Relaxed structures: I4/mmm In(110) on P63/mmc YSF(0001)

10 cells of In(110) on 8 of YSF(0001), with [1-11] along [10-10]; the film is strained by +5.0% and −3.1% in the plane and −1.3% along its normal. The learned potential PET-MAD placed the film on the substrate, for up to three pairs of terminations. DFT then relaxed up to 6 Å on each side of the interface, with the rest of the substrate held and the rest of the film rigid, and the same atoms of each slab alone.

The interface (F48In50S48Y48), relaxed in r2SCAN+rVV10:
194
Lattice="-6.04 3.4872 0 -8.0533 -13.9487 0 0 0 50.4" pbc="T T F"
F -8.297 -13.806 6.737
F -12.29 -11.48 6.665
F -6.283 -10.318 6.737
F -10.277 -7.993 6.665
F -4.27 -6.831 6.737
F -8.263 -4.506 6.665
F -2.257 -3.344 6.737
F -6.25 -1.019 6.665
Y -12.318 -9.171 7.039
Y -10.305 -5.683 7.039
Y -8.291 -2.196 7.039
Y -6.278 1.291 7.039
S -12.091 -9.292 9.549
S -10.078 -5.805 9.549
S -8.064 -2.318 9.549
S -6.051 1.169 9.549
S -8.027 -9.317 9.608
S -6.013 -5.83 9.608
S -4 -2.343 9.608
S -1.987 1.145 9.608
Y -10.011 -10.497 10.982
Y -7.998 -7.01 10.982
Y -5.984 -3.523 10.982
Y -3.971 -0.036 10.982
Y -6.093 -10.431 11.065
Y -4.08 -6.944 11.065
Y -2.066 -3.457 11.065
Y -0.053 0.03 11.065
S -8.053 -11.624 12.468
S -10.067 -8.137 12.468
S -6.04 -8.137 12.468
S -8.053 -4.65 12.468
S -4.027 -4.65 12.468
S -6.04 -1.162 12.468
S -2.013 -1.162 12.468
S -4.027 2.325 12.468
Y -8.053 -11.624 15.202
F -10.067 -10.461 15.202
F -6.04 -10.461 15.202
F -12.08 -9.299 15.202
F -8.053 -9.299 15.202
Y -10.067 -8.137 15.202
Y -6.04 -8.137 15.202
F -8.053 -6.974 15.202
F -4.027 -6.974 15.202
F -10.067 -5.812 15.202
F -6.04 -5.812 15.202
Y -8.053 -4.65 15.202
Y -4.027 -4.65 15.202
F -6.04 -3.487 15.202
F -2.013 -3.487 15.202
F -8.053 -2.325 15.202
F -4.027 -2.325 15.202
Y -6.04 -1.162 15.202
Y -2.013 -1.162 15.202
F -4.027 0 15.202
F 0 0 15.202
F -6.04 1.162 15.202
F -2.013 1.162 15.202
Y -4.027 2.325 15.202
S -8.053 -11.624 17.937
S -10.067 -8.137 17.937
S -6.04 -8.137 17.937
S -8.053 -4.65 17.937
S -4.027 -4.65 17.937
S -6.04 -1.162 17.937
S -2.013 -1.162 17.937
S -4.027 2.325 17.937
Y -10.067 -10.461 19.379
Y -6.04 -10.461 19.379
Y -8.053 -6.974 19.379
Y -4.027 -6.974 19.379
Y -6.04 -3.487 19.379
Y -2.013 -3.487 19.379
Y -4.027 0 19.379
Y 0 0 19.379
S -12.08 -9.299 20.822
S -8.053 -9.299 20.822
S -10.067 -5.812 20.822
S -6.04 -5.812 20.822
S -8.053 -2.325 20.822
S -4.027 -2.325 20.822
S -6.04 1.162 20.822
S -2.013 1.162 20.822
F -8.053 -11.624 23.556
F -10.067 -10.461 23.556
F -6.04 -10.461 23.556
Y -12.08 -9.299 23.556
Y -8.053 -9.299 23.556
F -10.067 -8.137 23.556
F -6.04 -8.137 23.556
F -8.053 -6.974 23.556
F -4.027 -6.974 23.556
Y -10.067 -5.812 23.556
Y -6.04 -5.812 23.556
F -8.053 -4.65 23.556
F -4.027 -4.65 23.556
F -6.04 -3.487 23.556
F -2.013 -3.487 23.556
Y -8.053 -2.325 23.556
Y -4.027 -2.325 23.556
F -6.04 -1.162 23.556
F -2.013 -1.162 23.556
F -4.027 0 23.556
F 0 0 23.556
Y -6.04 1.162 23.556
Y -2.013 1.162 23.556
F -4.027 2.325 23.556
S -12.166 -9.253 26.315
S -8.009 -9.326 26.271
S -10.15 -5.766 26.316
S -5.992 -5.839 26.275
S -3.983 -2.357 26.275
S -8.135 -2.281 26.318
S -1.97 1.133 26.272
S -6.124 1.208 26.316
Y -10.104 -10.443 27.623
Y -8.09 -6.957 27.625
Y -6.075 -3.47 27.631
Y -4.063 0.018 27.625
Y -6.047 -10.462 27.835
Y -4.03 -6.977 27.836
Y -2.015 -3.487 27.835
Y -0.006 0.001 27.838
S -10.017 -8.169 29.15
S -8.175 -11.556 29.246
S -6.16 -8.071 29.249
S -8.002 -4.682 29.155
S -5.989 -1.195 29.156
S -2.134 -1.097 29.248
S -3.977 2.293 29.15
S -4.141 -4.587 29.265
Y -10.281 -12.657 31.125
Y -8.274 -9.188 31.122
Y -6.247 -5.712 31.113
Y -4.222 -2.199 31.115
F -9.874 -10.577 31.6
F -7.853 -7.108 31.61
F -5.798 -3.63 31.638
F -3.819 -0.11 31.605
F -8.636 -13.573 31.918
F -6.668 -10.16 31.925
F -4.707 -6.715 31.956
F -2.576 -3.03 31.956
In -13.775 -10.271 34.226
In -12.17 -7.484 34.227
In -7.352 0.888 34.241
In -10.557 -4.674 34.256
In -8.929 -1.906 34.406
In -10.91 -11.989 34.55
In -9.236 -9.099 34.553
In -7.587 -6.31 34.579
In -5.986 -3.624 34.591
In -4.467 -0.879 34.568
In -8.443 -11.496 36.667
In -6.808 -8.713 36.691
In -3.591 -3.13 36.749
In -1.99 -0.352 36.682
In -11.518 -9.718 36.753
In -9.94 -6.893 36.76
In -5.203 -5.932 36.755
In -8.356 -4.107 36.796
In -6.739 -1.321 36.795
In -5.114 1.442 36.758
In -9.994 -10.554 39.391
In -13.014 -8.81 39.391
In -8.383 -7.764 39.391
In -11.403 -6.021 39.391
In -6.773 -4.974 39.391
In -9.793 -3.231 39.391
In -5.162 -2.185 39.391
In -8.182 -0.441 39.391
In -3.551 0.605 39.391
In -6.571 2.349 39.391
In -9.288 -12.826 41.696
In -12.308 -11.082 41.696
In -7.678 -10.036 41.696
In -10.698 -8.293 41.696
In -6.067 -7.246 41.696
In -9.087 -5.503 41.696
In -4.456 -4.457 41.696
In -7.476 -2.713 41.696
In -2.846 -1.667 41.696
In -5.866 0.077 41.696
In -9.993 -10.555 44.002
In -13.013 -8.812 44.002
In -8.382 -7.765 44.002
In -11.402 -6.022 44.002
In -6.771 -4.976 44.002
In -9.791 -3.232 44.002
In -5.161 -2.186 44.002
In -8.181 -0.442 44.002
In -3.55 0.604 44.002
In -6.57 2.347 44.002

The strained slab of I4/mmm In(110) alone (In50), relaxed in r2SCAN+rVV10:
50
Lattice="-6.04 3.4872 0 -8.0533 -13.9487 0 0 0 22.4" pbc="T T F"
In -10.786 -11.889 6.363
In -13.811 -10.144 6.365
In -9.174 -9.101 6.364
In -12.195 -7.356 6.366
In -7.577 -6.304 6.364
In -10.576 -4.572 6.366
In -5.968 -3.512 6.365
In -8.96 -1.785 6.365
In -4.352 -0.725 6.363
In -7.358 1.009 6.367
In -8.475 -11.378 8.689
In -11.501 -9.646 8.686
In -6.865 -8.584 8.684
In -9.892 -6.859 8.693
In -5.255 -5.796 8.675
In -8.283 -4.067 8.699
In -3.646 -3.01 8.678
In -6.668 -1.275 8.698
In -2.039 -0.219 8.685
In -5.058 1.518 8.69
In -9.387 -9.481 11.228
In -12.407 -7.737 11.228
In -7.777 -6.691 11.228
In -10.796 -4.948 11.228
In -6.166 -3.901 11.228
In -9.186 -2.158 11.228
In -4.555 -1.112 11.228
In -7.575 0.632 11.228
In -2.945 1.678 11.228
In -5.965 3.422 11.228
In -8.681 -11.753 13.533
In -11.701 -10.009 13.533
In -7.071 -8.963 13.533
In -10.091 -7.22 13.533
In -5.46 -6.173 13.533
In -8.48 -4.43 13.533
In -3.849 -3.384 13.533
In -6.87 -1.64 13.533
In -2.239 -0.594 13.533
In -5.259 1.15 13.533
In -9.386 -9.482 15.839
In -12.406 -7.739 15.839
In -7.775 -6.693 15.839
In -10.795 -4.949 15.839
In -6.165 -3.903 15.839
In -9.185 -2.159 15.839
In -4.554 -1.113 15.839
In -7.574 0.631 15.839
In -2.943 1.677 15.839
In -5.963 3.42 15.839
